Relaxed structures: Fd-3m ZnCr2O4(111) on P63/mmc MoTe2(0001)

2 cells of ZnCr2O4(111) on 6 of MoTe2(0001), with [10-1] along [1-100]; the film is strained by +4.9% and +4.1% in the plane and −2.8% along its normal. The learned potential PET-MAD placed the film on the substrate, for up to three pairs of terminations. DFT then relaxed up to 6 Å on each side of the interface, with the rest of the substrate held and the rest of the film rigid, and the same atoms of each slab alone.

The interface (32 Cr, 24 Mo, 64 O, 48 Te and 16 Zn atoms), relaxed in r2SCAN+rVV10:
184
Lattice="0 6.1415 0 -10.6375 0 0 0 0 61.44" pbc="T T F"
Te -8.87 1.024 6.818
Te -5.324 1.024 6.818
Te -1.778 1.024 6.818
Te -7.097 4.094 6.818
Te -3.551 4.094 6.818
Te -0.005 4.094 6.818
Mo -7.099 2.048 8.607
Mo -3.553 2.048 8.607
Mo -0.007 2.048 8.607
Mo -8.871 5.119 8.607
Mo -5.326 5.119 8.607
Mo -1.78 5.119 8.607
Te -8.87 1.024 10.401
Te -5.325 1.024 10.401
Te -1.779 1.024 10.401
Te -7.098 4.094 10.401
Te -3.552 4.094 10.401
Te -0.006 4.094 10.401
Te -7.092 2.047 13.879
Te -3.546 2.047 13.879
Te 0 2.047 13.879
Te -8.865 5.118 13.879
Te -5.319 5.118 13.879
Te -1.773 5.118 13.879
Mo -8.865 1.024 15.674
Mo -5.319 1.024 15.674
Mo -1.773 1.024 15.674
Mo -7.092 4.094 15.674
Mo -3.546 4.094 15.674
Mo 0 4.094 15.674
Te -7.092 2.047 17.47
Te -3.546 2.047 17.47
Te 0 2.047 17.47
Te -8.865 5.118 17.47
Te -5.319 5.118 17.47
Te -1.773 5.118 17.47
Te -8.865 1.024 20.999
Te -5.319 1.024 20.999
Te -1.773 1.024 20.999
Te -7.092 4.094 20.999
Te -3.546 4.094 20.999
Te 0 4.094 20.999
Mo -7.092 2.047 22.794
Mo -3.546 2.047 22.794
Mo 0 2.047 22.794
Mo -8.865 5.118 22.794
Mo -5.319 5.118 22.794
Mo -1.773 5.118 22.794
Te -8.865 1.024 24.59
Te -5.319 1.024 24.59
Te -1.773 1.024 24.59
Te -7.092 4.094 24.59
Te -3.546 4.094 24.59
Te 0 4.094 24.59
Te -5.357 5.195 28.146
Te -1.763 5.197 28.142
Te -7.112 2.099 28.159
Te -3.559 2.115 28.166
Te -0.004 2.1 28.155
Te -8.878 5.183 28.159
Mo -7.119 4.139 29.949
Mo -0.004 4.141 29.945
Mo -3.557 4.205 29.913
Mo -8.879 1.086 29.97
Mo -5.345 1.09 29.966
Mo -1.77 1.091 29.963
Te -3.555 2.184 31.698
Te -5.352 5.16 31.725
Te -1.764 5.17 31.728
Te -7.107 2.108 31.77
Te -0.013 2.112 31.77
Te -8.884 5.17 31.756
O -3.567 0.364 33.746
Cr -3.813 5.061 34.751
Zn -4.012 1.769 34.89
O -4.543 3.396 35.743
Zn -0.364 4.768 35.668
O -2.298 4.766 35.909
O -10.055 0.221 35.98
O -10.073 3.162 36.014
O -4.704 6.139 36.024
O -2.217 1.679 36.07
O -7.505 4.734 36.07
Cr -0.354 1.681 36.926
Cr -8.458 0.002 37.007
Cr -3.002 3.227 37.047
Cr -8.459 3.346 37.028
Cr -5.726 4.719 36.975
Cr -3.019 0.148 37.096
O -9.169 1.67 37.923
O -3.92 4.724 38.03
O -1.303 0.272 38.102
O -1.329 3.051 38.13
O -6.664 3.305 38.056
O -6.674 6.092 38.08
O -3.73 1.689 38.151
O -9.062 4.753 38.196
Zn -5.69 1.633 38.635
Zn -0.435 4.729 38.693
Cr -2.098 1.641 39.326
Cr -7.397 4.698 39.326
Zn -9.177 1.62 39.915
Zn -3.867 4.687 39.978
O -2.854 0.232 40.519
O -0.492 1.586 40.527
O -8.173 3.303 40.519
O -5.811 4.657 40.527
O -5.623 1.587 40.61
O -2.905 3.002 40.557
O -0.304 4.658 40.61
O -8.224 6.072 40.557
Cr -6.515 0.063 41.639
Cr -1.195 0.064 41.638
Cr -3.855 1.597 41.637
Cr -6.513 3.134 41.638
Cr -1.196 3.134 41.639
Cr -9.173 4.668 41.637
O -4.803 0.194 42.72
O -7.217 1.61 42.748
O -2.087 1.609 42.666
O -10.122 3.265 42.72
O -7.406 4.68 42.666
O -1.899 4.681 42.748
O -4.855 2.965 42.757
O -10.174 6.035 42.757
Zn -9.165 1.577 43.317
Zn -3.846 4.648 43.317
Cr -5.614 1.575 43.969
Cr -0.295 4.645 43.969
Zn -2.062 1.57 44.621
Zn -7.38 4.641 44.621
O -6.371 0.183 45.181
O -4.01 1.537 45.189
O -6.423 2.952 45.219
O -1.053 3.253 45.181
O -9.329 4.608 45.189
O -1.104 6.023 45.219
O -9.141 1.538 45.272
O -3.822 4.609 45.272
Cr -10.033 0.014 46.301
Cr -4.712 0.014 46.299
Cr -7.372 1.548 46.299
Cr -10.031 3.085 46.299
Cr -4.714 3.085 46.301
Cr -2.053 4.619 46.299
O -5.605 1.56 47.328
O -0.286 4.631 47.328
O -8.321 0.145 47.382
O -0.097 1.561 47.41
O -8.373 2.915 47.419
O -3.002 3.216 47.382
O -5.416 4.631 47.41
O -3.054 5.986 47.419
Zn -2.049 1.551 48.01
Zn -7.381 4.596 48.032
Cr -9.141 1.515 48.602
Cr -3.83 4.603 48.659
Zn -5.454 1.554 49.253
Zn -0.243 4.531 49.302
O -7.452 1.506 49.703
O -9.865 0.074 49.802
O -4.555 6.014 49.844
O -9.926 2.87 49.94
O -4.591 3.26 49.896
O -2.174 4.604 49.872
O -1.975 1.66 49.995
O -7.575 4.547 50.041
Cr -2.898 0.04 50.886
Cr -8.054 0.072 50.877
Cr -0.112 1.353 50.944
Cr -8.092 2.883 50.921
Cr -2.902 3.117 51.036
Cr -5.518 4.561 51.23
O -9.014 1.44 51.862
O -1.249 0.257 51.995
O -6.52 3.106 51.982
O -3.73 4.662 51.993
O -6.51 6.001 51.959
O -3.687 1.524 52.05
Zn -5.591 1.479 52.246
O -1.633 3.064 52.679
Cr -2.147 1.384 53.285
Zn -2.153 4.753 53.434
O -2.371 0.111 54.501

The strained slab of Fd-3m ZnCr2O4(111) alone (32 Cr, 64 O and 16 Zn atoms), relaxed in r2SCAN+rVV10:
112
Lattice="0 6.1415 0 -10.6375 0 0 0 0 34.56" pbc="T T F"
O -3.812 3.094 6.945
Cr -3.865 4.469 8.023
Zn -4.095 1.7 8.181
O -4.576 0.034 9.032
Zn -0.406 4.799 9.053
O -2.338 4.772 9.207
O -10.105 0.264 9.319
O -10.085 3.209 9.345
O -4.713 3.413 9.342
O -2.257 1.728 9.367
O -7.538 4.813 9.397
Cr -0.387 1.735 10.248
Cr -8.494 0.08 10.332
Cr -3.04 0.186 10.337
Cr -5.757 4.827 10.288
Cr -3.048 3.26 10.417
Cr -8.481 3.423 10.359
O -9.202 1.742 11.248
O -3.954 4.836 11.338
O -6.711 0.075 11.387
O -1.349 0.326 11.412
O -1.352 3.109 11.447
O -6.672 3.433 11.387
O -3.753 1.718 11.468
O -9.089 4.83 11.523
Zn -5.711 1.736 11.954
Zn -0.465 4.797 12.014
Cr -2.125 1.7 12.645
Cr -7.421 4.797 12.647
Zn -9.203 1.703 13.237
Zn -3.893 4.781 13.287
O -2.879 0.315 13.838
O -0.518 1.67 13.846
O -8.198 3.386 13.838
O -5.837 4.741 13.846
O -8.249 0.014 13.875
O -5.649 1.671 13.928
O -2.931 3.085 13.875
O -0.33 4.742 13.928
Cr -6.54 0.147 14.957
Cr -1.22 0.147 14.956
Cr -3.88 1.681 14.956
Cr -6.539 3.218 14.956
Cr -1.222 3.218 14.957
Cr -9.198 4.752 14.956
O -4.829 0.278 16.039
O -2.112 1.693 15.985
O -10.147 3.349 16.039
O -7.431 4.764 15.985
O -7.242 1.693 16.067
O -4.88 3.048 16.076
O -1.924 4.764 16.067
O -10.199 6.119 16.076
Zn -9.19 1.661 16.636
Zn -3.872 4.731 16.636
Cr -5.639 1.658 17.288
Cr -0.32 4.729 17.288
Zn -2.087 1.653 17.939
Zn -7.405 4.724 17.939
O -6.397 0.266 18.499
O -4.035 1.621 18.508
O -6.448 3.036 18.537
O -1.078 3.337 18.499
O -9.354 4.691 18.508
O -1.129 6.107 18.537
O -9.166 1.622 18.59
O -3.847 4.692 18.59
Cr -10.058 0.098 19.619
Cr -4.737 0.098 19.618
Cr -7.397 1.632 19.618
Cr -10.056 3.169 19.618
Cr -4.739 3.168 19.619
Cr -2.079 4.702 19.618
O -5.63 1.644 20.646
O -0.311 4.715 20.646
O -8.346 0.229 20.7
O -0.122 1.644 20.729
O -8.398 2.999 20.737
O -3.027 3.3 20.7
O -5.441 4.715 20.729
O -3.079 6.069 20.737
Zn -2.074 1.634 21.328
Zn -7.406 4.68 21.351
Cr -9.166 1.599 21.921
Cr -3.855 4.686 21.977
Zn -5.479 1.637 22.571
Zn -0.268 4.614 22.621
O -7.477 1.589 23.021
O -9.89 0.158 23.121
O -4.616 3.344 23.214
O -2.199 4.688 23.19
O -4.58 6.098 23.163
O -2 1.743 23.313
O -9.951 2.954 23.259
O -7.6 4.631 23.36
Cr -2.923 0.123 24.204
Cr -8.079 0.155 24.195
Cr -8.118 2.966 24.24
Cr -0.138 1.436 24.263
Cr -2.928 3.2 24.355
Cr -5.543 4.644 24.549
O -9.04 1.523 25.181
O -1.274 0.34 25.314
O -6.545 3.189 25.3
O -3.755 4.745 25.312
O -6.535 6.085 25.278
O -3.712 1.608 25.369
Zn -5.617 1.563 25.565
O -1.658 3.148 25.998
Cr -2.172 1.468 26.604
Zn -2.179 4.836 26.752
O -2.397 0.194 27.82

The interface (32 Cr, 24 Mo, 64 O, 48 Te and 16 Zn atoms), relaxed in r2SCAN+rVV10:
184
Lattice="0 6.1415 0 -10.6375 0 0 0 0 60.48" pbc="T T F"
Te -8.87 1.024 6.612
Te -5.324 1.024 6.612
Te -1.778 1.024 6.612
Te -7.097 4.094 6.612
Te -3.551 4.094 6.612
Te -0.005 4.094 6.612
Mo -7.099 2.048 8.401
Mo -3.553 2.048 8.401
Mo -0.007 2.048 8.401
Mo -8.871 5.119 8.401
Mo -5.326 5.119 8.401
Mo -1.78 5.119 8.401
Te -8.87 1.024 10.195
Te -5.325 1.024 10.195
Te -1.779 1.024 10.195
Te -7.098 4.094 10.195
Te -3.552 4.094 10.195
Te -0.006 4.094 10.195
Te -7.092 2.047 13.673
Te -3.546 2.047 13.673
Te 0 2.047 13.673
Te -8.865 5.118 13.673
Te -5.319 5.118 13.673
Te -1.773 5.118 13.673
Mo -8.865 1.024 15.468
Mo -5.319 1.024 15.468
Mo -1.773 1.024 15.468
Mo -7.092 4.094 15.468
Mo -3.546 4.094 15.468
Mo 0 4.094 15.468
Te -7.092 2.047 17.264
Te -3.546 2.047 17.264
Te 0 2.047 17.264
Te -8.865 5.118 17.264
Te -5.319 5.118 17.264
Te -1.773 5.118 17.264
Te -8.865 1.024 20.793
Te -5.319 1.024 20.793
Te -1.773 1.024 20.793
Te -7.092 4.094 20.793
Te -3.546 4.094 20.793
Te 0 4.094 20.793
Mo -7.092 2.047 22.588
Mo -3.546 2.047 22.588
Mo 0 2.047 22.588
Mo -8.865 5.118 22.588
Mo -5.319 5.118 22.588
Mo -1.773 5.118 22.588
Te -8.865 1.024 24.383
Te -5.319 1.024 24.383
Te -1.773 1.024 24.383
Te -7.092 4.094 24.383
Te -3.546 4.094 24.383
Te 0 4.094 24.383
Te -3.574 2.128 27.774
Te -10.537 2.057 27.886
Te -8.778 5.184 27.885
Te -5.335 5.223 27.872
Te -1.722 5.215 28.024
Te -7.025 2.121 28.062
Mo -5.14 1.052 29.745
Mo -1.843 1.407 29.679
Mo -10.379 4.037 29.715
Mo -3.731 4.055 29.664
Mo -8.831 0.983 29.768
Mo -7.044 4.277 29.769
Te -1.754 5.229 30.995
Te -10.582 2.078 31.541
Te -7.01 2.108 31.475
Te -3.511 2.189 31.636
Te -8.805 5.161 31.635
Te -5.271 5.197 31.596
O -1.922 5.188 32.884
Cr -2.671 3.686 33.837
Zn -10.371 2.421 34.173
Zn -4.338 0.615 34.822
O -1.037 3.627 35.008
O -6.19 0.59 35.111
O -8.786 1.963 35.097
O -3.389 2.286 35.093
O -3.398 5.102 35.114
O -0.723 0.781 35.197
O -6.069 3.717 35.194
Cr -7.01 2.149 36.025
Cr -6.819 5.227 36.142
Cr -1.656 5.255 36.105
Cr -1.716 2.178 36.204
Cr -4.363 3.686 36.163
Cr -9.7 0.786 36.273
O -7.896 0.571 37.088
O -2.397 0.6 37.246
O -5.341 2.294 37.243
O -7.708 3.699 37.194
O -2.555 3.739 37.151
O -0.001 5.393 37.227
O -0.02 2.073 37.317
O -5.288 5.085 37.277
Zn -4.34 0.66 37.809
Zn -9.607 3.761 37.779
Cr -6.133 3.683 38.442
Cr -0.804 0.626 38.466
Zn -7.876 0.634 39.064
Zn -2.568 3.722 39.105
O -1.565 2.027 39.649
O -6.883 5.098 39.649
O -9.841 0.672 39.657
O -4.334 0.671 39.74
O -6.935 2.328 39.687
O -9.653 3.742 39.74
O -4.522 3.743 39.657
O -1.616 5.399 39.687
Cr -2.565 0.661 40.767
Cr -10.543 2.195 40.768
Cr -5.226 2.196 40.769
Cr -7.884 3.732 40.767
Cr -10.544 5.266 40.769
Cr -5.224 5.266 40.768
O -0.798 0.649 41.796
O -6.117 3.72 41.796
O -5.928 0.649 41.878
O -3.514 2.064 41.85
O -8.885 2.365 41.887
O -0.609 3.72 41.878
O -8.833 5.135 41.85
O -3.566 5.436 41.887
Zn -7.876 0.682 42.447
Zn -2.557 3.752 42.447
Cr -4.325 0.684 43.099
Cr -9.643 3.755 43.099
Zn -0.772 0.689 43.751
Zn -6.091 3.76 43.751
O -2.721 0.722 44.319
O -5.082 2.076 44.311
O -10.453 2.377 44.349
O -8.04 3.792 44.319
O -10.401 5.147 44.311
O -5.134 5.448 44.349
O -7.851 0.721 44.402
O -2.533 3.791 44.402
Cr -6.083 0.711 45.429
Cr -8.743 2.245 45.431
Cr -3.423 2.244 45.429
Cr -0.764 3.781 45.429
Cr -8.742 5.315 45.429
Cr -3.425 5.315 45.431
O -9.445 0.698 46.54
O -4.315 0.699 46.458
O -7.032 2.113 46.512
O -1.765 2.414 46.549
O -9.634 3.769 46.458
O -4.127 3.769 46.54
O -1.713 5.184 46.512
O -7.083 5.485 46.549
Zn -0.735 0.713 47.074
Zn -6.106 3.807 47.14
Cr -2.521 3.785 47.717
Cr -7.842 0.774 47.786
Zn -4.423 0.61 48.431
Zn -9.642 3.724 48.385
O -3.344 2.268 48.804
O -8.832 5.484 48.913
O -0.734 0.673 49.022
O -8.653 2.111 48.969
O -0.985 3.792 49.025
O -3.376 5.056 49.047
O -6.309 0.621 49.105
O -6.064 3.866 49.168
Cr -1.641 2.139 49.926
Cr -4.332 3.537 49.888
Cr -9.649 0.751 50.079
Cr -7.281 5.242 50.07
Cr -1.786 5.197 50.219
Cr -6.999 2.172 50.428
O -7.958 0.603 51.142
O -2.39 0.669 51.071
O -2.649 3.499 51.071
O -7.923 3.755 51.116
O 0.001 2.069 51.154
O -5.191 2.548 51.198
Zn -9.76 3.752 51.377
O -0.172 5.511 51.44
Zn -3.356 2.403 52.379
Cr -0.959 0.813 52.45
O -1.844 1.738 53.753

The strained slab of Fd-3m ZnCr2O4(111) alone (32 Cr, 64 O and 16 Zn atoms), relaxed in r2SCAN+rVV10:
112
Lattice="0 6.1415 0 -10.6375 0 0 0 0 34.56" pbc="T T F"
O -1.041 2.777 6.872
Cr -2.204 3.5 7.949
Zn -10.28 2.341 8.052
Zn -4.195 0.582 8.913
O -3.211 5.067 8.998
O -8.752 1.956 9.081
O -3.273 2.317 9.085
O -6.048 0.63 9.184
O -5.997 3.762 9.225
O -0.677 0.785 9.288
O -0.862 3.742 9.254
Cr -6.934 2.189 10.046
Cr -4.272 3.724 10.151
Cr -6.736 5.272 10.183
Cr -1.586 5.301 10.198
Cr -9.641 0.829 10.322
Cr -1.623 2.222 10.295
O -7.815 0.63 11.119
O -7.641 3.741 11.217
O -2.523 3.772 11.208
O -2.365 0.664 11.305
O -5.277 2.363 11.265
O -5.191 5.121 11.301
O -10.574 5.454 11.325
O -10.583 2.111 11.39
Zn -9.539 3.812 11.826
Zn -4.301 0.724 11.864
Cr -0.75 0.678 12.53
Cr -6.071 3.737 12.479
Zn -7.824 0.685 13.101
Zn -2.524 3.77 13.159
O -9.79 0.724 13.707
O -1.514 2.078 13.699
O -6.884 2.379 13.736
O -4.471 3.794 13.707
O -6.832 5.149 13.699
O -1.565 5.45 13.736
O -4.283 0.723 13.789
O -9.602 3.793 13.789
Cr -2.514 0.713 14.817
Cr -10.492 2.247 14.817
Cr -5.175 2.247 14.818
Cr -7.833 3.784 14.817
Cr -10.493 5.317 14.818
Cr -5.173 5.317 14.817
O -0.747 0.701 15.846
O -6.066 3.771 15.846
O -5.877 0.7 15.928
O -3.463 2.115 15.9
O -8.834 2.416 15.937
O -0.558 3.771 15.928
O -8.782 5.186 15.9
O -3.515 5.487 15.937
Zn -7.825 0.733 16.497
Zn -2.506 3.804 16.497
Cr -4.274 0.735 17.149
Cr -9.592 3.806 17.149
Zn -0.721 0.74 17.8
Zn -6.04 3.811 17.8
O -2.67 0.773 18.369
O -5.031 2.127 18.36
O -10.402 2.428 18.398
O -7.988 3.844 18.369
O -10.35 5.198 18.36
O -5.083 5.499 18.398
O -7.801 0.772 18.451
O -2.482 3.843 18.451
Cr -6.032 0.762 19.479
Cr -8.692 2.296 19.48
Cr -3.372 2.296 19.479
Cr -0.713 3.833 19.479
Cr -8.691 5.366 19.479
Cr -3.373 5.367 19.48
O -4.264 0.75 20.508
O -9.583 3.82 20.508
O -9.395 0.75 20.59
O -6.981 2.165 20.562
O -1.714 2.465 20.598
O -4.076 3.82 20.59
O -1.662 5.235 20.562
O -7.032 5.536 20.598
Zn -0.684 0.764 21.123
Zn -6.055 3.859 21.19
Cr -7.792 0.825 21.836
Cr -2.47 3.836 21.767
Zn -9.591 3.775 22.434
Zn -4.372 0.661 22.481
O -3.293 2.319 22.854
O -8.602 2.162 23.019
O -8.781 5.535 22.963
O -0.683 0.724 23.072
O -0.934 3.843 23.075
O -3.325 5.107 23.096
O -6.258 0.672 23.155
O -6.013 3.917 23.218
Cr -4.281 3.588 23.938
Cr -1.591 2.19 23.976
Cr -9.598 0.803 24.128
Cr -7.23 5.293 24.12
Cr -1.735 5.248 24.269
Cr -6.948 2.224 24.478
O -2.339 0.721 25.12
O -2.598 3.55 25.12
O -7.907 0.654 25.192
O -10.585 2.12 25.204
O -5.14 2.599 25.247
O -7.872 3.806 25.166
Zn -9.709 3.803 25.426
O -0.121 5.562 25.49
Zn -3.305 2.454 26.429
Cr -0.908 0.865 26.5
O -1.793 1.789 27.802
